Relaxed structures from a DFT study of gaseous AsH2(SMe); name: (methanethiolato)arsine

They can include metastable forms and fragments. An ion may have rearranged or come apart. Learned potentials proposed many of the starting structures.

The neutral form of AsH2(SMe) (1 As, 1 C, 5 H and 1 S atoms, singlet), relaxed in ωB97X-D3(BJ):
8
pbc="F F F"
As 0.571 1.735 0.856
H 1.013 0.566 1.722
H -0.9 1.476 1.146
C -0.205 -0.875 -0.705
S 0.646 0.674 -1.083
H -1.232 -0.682 -0.393
H -0.214 -1.472 -1.619
H 0.321 -1.423 0.076

The cation of AsH2(SMe) (1 As, 1 C, 5 H and 1 S atoms, charge +1, doublet), relaxed in ωB97X-D3(BJ):
8
pbc="F F F"
As 0.559 1.339 1.092
H -0.447 0.557 1.9
H -0.066 2.708 1.053
C -0.015 -1.071 -0.784
S 0.023 0.722 -0.917
H -0.655 -1.387 0.039
H -0.404 -1.434 -1.735
H 1.006 -1.434 -0.648

The anion of AsH2(SMe) (1 As, 1 C, 5 H and 1 S atoms, charge -1, doublet), relaxed in ωB97X-D3(BJ):
8
pbc="F F F"
As -0.8 0.381 -1.792
H -2.286 0.06 -1.8
H -0.417 -1.052 -2.137
C 0.824 0.155 1.159
S -0.916 -0.311 0.951
H 1.488 -0.521 0.61
H 1.004 1.171 0.792
H 1.103 0.118 2.217

The neutral form of AsH(SMe) (1 As, 1 C, 4 H and 1 S atoms, doublet), relaxed in ωB97X-D3(BJ):
7
pbc="F F F"
As 1.13 -1.627 -0.249
H 0.49 -3.005 -0.235
C -0.271 1.06 0.096
S -0.803 -0.669 0.08
H 0.439 1.237 0.904
H 0.175 1.336 -0.859
H -1.16 1.668 0.264

The cation of AsH(SMe) (1 As, 1 C, 4 H and 1 S atoms, charge +1, singlet), relaxed in ωB97X-D3(BJ):
7
pbc="F F F"
As 0.836 -1.681 -0.692
H 0.342 -3.015 -0.156
C -0.199 1.084 0.127
S -0.505 -0.657 0.507
H 0.069 1.568 1.066
H 0.594 1.204 -0.609
H -1.137 1.497 -0.244

The anion of AsH(SMe) (1 As, 1 C, 4 H and 1 S atoms, charge -1, singlet), relaxed in ωB97X-D3(BJ):
7
pbc="F F F"
As 0.12 -1.981 -1.001
H 1.161 -2.358 0.067
C -0.188 0.99 0.174
S -1.053 -0.599 0.324
H 0.812 0.922 0.608
H -0.093 1.267 -0.878
H -0.76 1.76 0.706
